Relaxed surfaces of AgZn3 (P63/mmc)

Miller indices refer to the conventional cell with roughly a = 5.6 Å, c = 4.4 Å. A slab's termination, or an adsorbate's site, needn't be the most stable one. Unless it was free, the lattice is the bulk crystal's, which may come from another functional.

A (10-10) slab (6 Ag and 18 Zn atoms), relaxed in r2SCAN:
24
Lattice="4.3868 0 0 0 5.5793 0 0 0 27.2847" pbc="T T F"
Ag 3.29 0 7.382
Zn 3.29 2.79 7.433
Zn 1.097 1.436 7.839
Zn 1.097 4.143 7.839
Zn 3.29 1.417 9.731
Zn 3.29 4.162 9.731
Zn 1.097 2.79 10.347
Ag 1.097 0 10.37
Zn 3.29 0 12.089
Ag 3.29 2.79 12.157
Zn 1.097 1.353 12.794
Zn 1.097 4.226 12.794
Zn 3.29 1.353 14.49
Zn 3.29 4.226 14.49
Ag 1.097 2.79 15.127
Zn 1.097 0 15.196
Ag 3.29 0 16.915
Zn 3.29 2.79 16.938
Zn 1.097 1.417 17.554
Zn 1.097 4.162 17.554
Zn 3.29 1.436 19.446
Zn 3.29 4.143 19.446
Ag 1.097 0 19.903
Zn 1.097 2.79 19.851

A (10-10) slab (6 Ag and 18 Zn atoms), relaxed in r2SCAN:
24
Lattice="4.3868 0 0 0 5.5793 0 0 0 27.3106" pbc="T T F"
Zn 3.29 1.338 7.43
Zn 3.29 4.241 7.43
Zn 1.097 0 7.678
Ag 1.097 2.79 7.887
Zn 3.29 2.79 9.73
Ag 3.29 0 9.894
Zn 1.097 1.44 10.373
Zn 1.097 4.139 10.373
Zn 3.29 1.462 12.146
Zn 3.29 4.117 12.146
Ag 1.097 0 12.75
Zn 1.097 2.79 12.815
Zn 3.29 0 14.495
Ag 3.29 2.79 14.561
Zn 1.097 1.327 15.164
Zn 1.097 4.252 15.164
Zn 3.29 1.35 16.938
Zn 3.29 4.229 16.938
Ag 1.097 2.79 17.417
Zn 1.097 0 17.58
Ag 3.29 0 19.423
Zn 3.29 2.79 19.633
Zn 1.097 1.452 19.88
Zn 1.097 4.128 19.88

A (0001) slab (6 Ag and 18 Zn atoms), relaxed in r2SCAN:
24
Lattice="5.5793 0 0 -2.7896 4.8318 0 0 0 25.367" pbc="T T F"
Zn 1.384 0.799 7.055
Zn 4.196 0.799 7.055
Ag 0 3.221 7.115
Zn 2.79 3.234 7.055
Zn 0 1.572 9.332
Zn -1.429 4.046 9.332
Zn 1.429 4.046 9.332
Ag 2.79 1.611 9.415
Ag 0 3.221 11.547
Zn 1.371 0.792 11.6
Zn 4.208 0.792 11.6
Zn 2.79 3.248 11.6
Zn 0 1.583 13.767
Ag 2.79 1.611 13.82
Zn -1.418 4.04 13.767
Zn 1.418 4.04 13.767
Zn 1.361 0.786 16.035
Zn 4.218 0.786 16.035
Ag 0 3.221 15.952
Zn 2.79 3.26 16.035
Zn 0 1.598 18.312
Ag 2.79 1.611 18.252
Zn -1.406 4.033 18.312
Zn 1.406 4.033 18.312

A (11-20) slab (8 Ag and 24 Zn atoms), relaxed in r2SCAN:
32
Lattice="4.3868 0 0 0 9.6636 0 0 0 25.5585" pbc="T T F"
Ag 1.097 6.523 7.432
Zn 3.29 7.951 7.434
Zn 1.097 9.11 8.075
Zn 3.29 5.504 8.525
Zn 3.29 0.599 8.672
Zn 1.097 4.116 8.732
Ag 1.097 1.607 9.778
Zn 3.29 3.149 9.77
Zn 1.097 6.428 10.106
Ag 3.29 7.896 10.234
Zn 3.29 5.471 11.345
Zn 3.29 0.763 11.366
Zn 1.097 3.987 11.417
Zn 1.097 8.93 11.353
Zn 1.097 1.565 12.632
Ag 3.29 3.137 12.751
Ag 1.097 6.527 12.807
Zn 3.29 8.099 12.927
Zn 3.29 5.677 14.142
Zn 3.29 0.734 14.205
Zn 1.097 4.193 14.213
Zn 1.097 8.901 14.193
Ag 1.097 1.768 15.324
Zn 3.29 3.236 15.452
Zn 1.097 6.514 15.788
Ag 3.29 8.057 15.781
Zn 3.29 5.548 16.826
Zn 1.097 9.065 16.886
Zn 1.097 4.159 17.034
Zn 3.29 0.553 17.484
Zn 1.097 1.713 18.124
Ag 3.29 3.14 18.126

A (21-30) slab (12 Ag and 36 Zn atoms), relaxed in r2SCAN:
48
Lattice="4.3868 0 0 0 14.7613 0 0 0 24.7585" pbc="T T F"
Zn 3.29 13.237 7.372
Zn 3.29 5.775 7.467
Ag 1.097 11.831 7.635
Zn 1.097 4.453 7.693
Zn 1.097 14.493 7.706
Zn 1.097 6.994 8.108
Zn 3.29 0.936 8.192
Ag 3.29 8.402 8.237
Zn 3.29 3.608 8.884
Zn 3.29 11.056 8.941
Ag 1.097 2.092 9.126
Zn 1.097 9.551 9.196
Zn 3.29 6.234 10.067
Ag 3.29 13.607 10.172
Zn 1.097 4.726 10.306
Zn 1.097 12.077 10.288
Zn 3.29 1.543 10.835
Zn 3.29 9.014 10.88
Zn 1.097 0.067 11.069
Ag 1.097 7.441 11.052
Ag 3.29 4.099 11.847
Zn 3.29 11.486 11.815
Zn 1.097 2.553 11.968
Zn 1.097 10.009 12.052
Zn 3.29 6.861 12.706
Zn 3.29 14.317 12.791
Zn 1.097 5.384 12.943
Ag 1.097 12.771 12.911
Zn 3.29 2.042 13.689
Ag 3.29 9.429 13.707
Zn 1.097 0.566 13.923
Zn 1.097 7.856 13.878
Zn 3.29 4.793 14.47
Zn 3.29 12.144 14.452
Ag 1.097 3.263 14.586
Zn 1.097 10.636 14.691
Ag 3.29 0.017 15.633
Zn 3.29 7.319 15.562
Zn 1.097 5.815 15.818
Zn 1.097 13.262 15.875
Ag 1.097 8.468 16.521
Zn 1.097 1.173 16.567
Zn 3.29 9.876 16.65
Zn 3.29 2.377 17.052
Ag 3.29 5.039 17.124
Zn 3.29 12.417 17.066
Zn 1.097 11.095 17.291
Zn 1.097 3.633 17.387
